Relaxed surfaces of Ti2AsGe3 (Amm2)

Miller indices refer to the conventional cell with roughly a = 3.6 Å, b = 3.6 Å, c = 14.7 Å. A slab's termination, or an adsorbate's site, needn't be the most stable one. Unless it was free, the lattice is the bulk crystal's, which may come from another functional.

A (001) slab (2 As, 6 Ge and 4 Ti atoms), relaxed in r2SCAN with the first 4 atoms held:
12
Lattice="3.6762 0 0 0 3.6438 0 0 0 27.4853" pbc="T T F"
Ti 0 0 12.254
Ge 1.838 1.822 12.777
As 1.838 0 14.708
Ti 0 1.822 15.481
As 0 0 7.311
Ti 1.838 1.822 8.102
Ge 0 1.822 10.15
Ge 1.838 0 10.156
Ge 0 0 17.542
Ge 1.838 1.822 17.541
Ti 1.838 0 19.595
Ge 0 1.822 20.206

A (001) slab (2 As, 6 Ge and 4 Ti atoms), relaxed in r2SCAN with the first 4 atoms held:
12
Lattice="3.6762 0 0 0 3.6438 0 0 0 27.3351" pbc="T T F"
Ge 0 0 12.627
Ge 1.838 1.822 12.621
Ti 1.838 0 14.708
Ge 0 1.822 15.231
Ge 1.838 1.822 7.403
Ti 0 0 7.811
As 1.838 0 9.713
Ti 0 1.822 10.598
As 0 0 17.233
Ti 1.838 1.822 17.609
Ge 1.838 0 19.899
Ge 0 1.822 19.946

A (113) slab (5 As, 15 Ge and 10 Ti atoms), relaxed in r2SCAN with the first 6 atoms held:
30
Lattice="5.1761 0 0 -1.2597 8.3195 0 0 0 24.217" pbc="T T F"
As 3.871 0.182 11.929
Ti 1.305 5.727 11.928
Ge 0 3.282 12.101
Ge 2.588 3.277 12.098
Ge 3.894 6.19 12.172
Ti 1.283 0.866 12.289
Ge 0.056 0.202 7.286
As 3.808 2.386 7.323
Ge 0.043 5.759 7.332
Ge 2.624 5.8 7.339
Ti 1.369 8.27 7.645
Ti 1.252 3.139 7.883
As 1.252 1.241 9.623
Ge -0.025 4.516 9.734
Ge 2.587 4.508 9.714
Ti 3.938 7.008 9.75
Ge 1.361 7.214 9.868
Ti 3.857 2.028 9.987
As 0.001 7.398 14.145
Ti 3.88 4.562 14.22
Ge 0.012 2.078 14.485
Ge 2.605 2.066 14.493
Ge 1.32 5.145 14.48
Ti 2.591 7.967 14.469
Ti 1.354 3.438 16.38
Ti -0.026 6.719 16.502
As 2.558 6.14 16.672
Ge -0.004 0.843 16.842
Ge 2.575 0.843 16.856
Ge 3.942 3.977 16.951

A (102) slab (5 As, 15 Ge and 10 Ti atoms), relaxed in r2SCAN with the first 14 atoms held:
30
Lattice="3.6762 0 0 -1.8381 8.2111 0 0 0 30.2512" pbc="T T F"
Ti 1.838 5.914 11.815
Ti 0 1.403 12.016
Ge 0 4.082 12.722
As 0 7.415 13.105
Ge 1.838 1.743 13.881
Ge 1.838 4.885 14.358
Ti 1.838 7.531 15.081
Ti 0 3.02 15.281
Ge 0 5.699 15.988
As 1.838 0.821 16.37
Ge 1.838 3.36 17.146
Ge 1.838 6.502 17.623
Ti 0 0.937 18.346
Ti 0 4.637 18.547
Ge 1.838 1.402 7.542
Ge 0 6.193 7.45
Ti 1.838 4.439 8.69
Ti 1.838 7.824 8.874
Ge 0 2.449 8.964
As 0 5.903 9.9
Ge 1.838 0.371 10.485
Ge 1.838 3.235 10.996
Ge 0 7.35 19.338
As 1.838 2.34 19.654
Ge 1.838 4.901 20.393
Ge 1.838 8.163 21.216
Ti 0 2.693 21.469
Ti 0 6.161 21.684
Ge 1.838 0.811 22.736
As 1.838 4.341 22.784

A (100) slab (8 As, 24 Ge and 16 Ti atoms), relaxed in r2SCAN:
48
Lattice="3.6762 0 0 0 14.7166 0 0 0 29.2752" pbc="T T F"
Ge 0 10.983 7.303
As 0 6.855 7.417
Ti 1.838 8.822 7.698
Ge 0 3.72 8.853
Ge 1.838 0.441 8.977
Ge 1.838 11.114 9.044
Ti 1.838 5.912 9.232
Ge 0 8.445 9.373
Ti 0 13.054 9.422
Ge 1.838 3.594 10.63
Ti 0 1.524 10.841
As 0 6.387 11.023
Ge 0 10.976 11.049
As 1.838 13.84 11.104
Ti 1.838 8.892 11.168
Ge 0 3.676 12.635
Ge 1.838 1.149 12.691
Ti 1.838 5.733 12.8
Ge 0 8.347 12.91
Ge 1.838 10.986 12.887
Ti 0 13.043 12.896
Ge 1.838 3.635 14.509
Ti 0 1.528 14.551
As 1.838 13.879 14.612
As 0 6.521 14.663
Ti 1.838 8.886 14.724
Ge 0 10.993 14.766
Ge 1.838 0.989 16.365
Ge 0 3.628 16.388
Ti 1.838 5.685 16.379
Ti 0 13.091 16.475
Ge 0 8.508 16.584
Ge 1.838 11.034 16.64
Ti 0 1.534 18.107
Ge 1.838 3.618 18.227
As 0 6.481 18.172
As 1.838 13.745 18.252
Ti 1.838 8.883 18.435
Ge 0 10.952 18.645
Ge 1.838 1.086 19.902
Ti 1.838 5.696 19.853
Ti 0 13.271 20.043
Ge 0 3.756 20.232
Ge 0 7.799 20.298
Ge 1.838 11.078 20.422
Ti 0 1.464 21.578
As 1.838 14.213 21.859
Ge 1.838 3.625 21.972
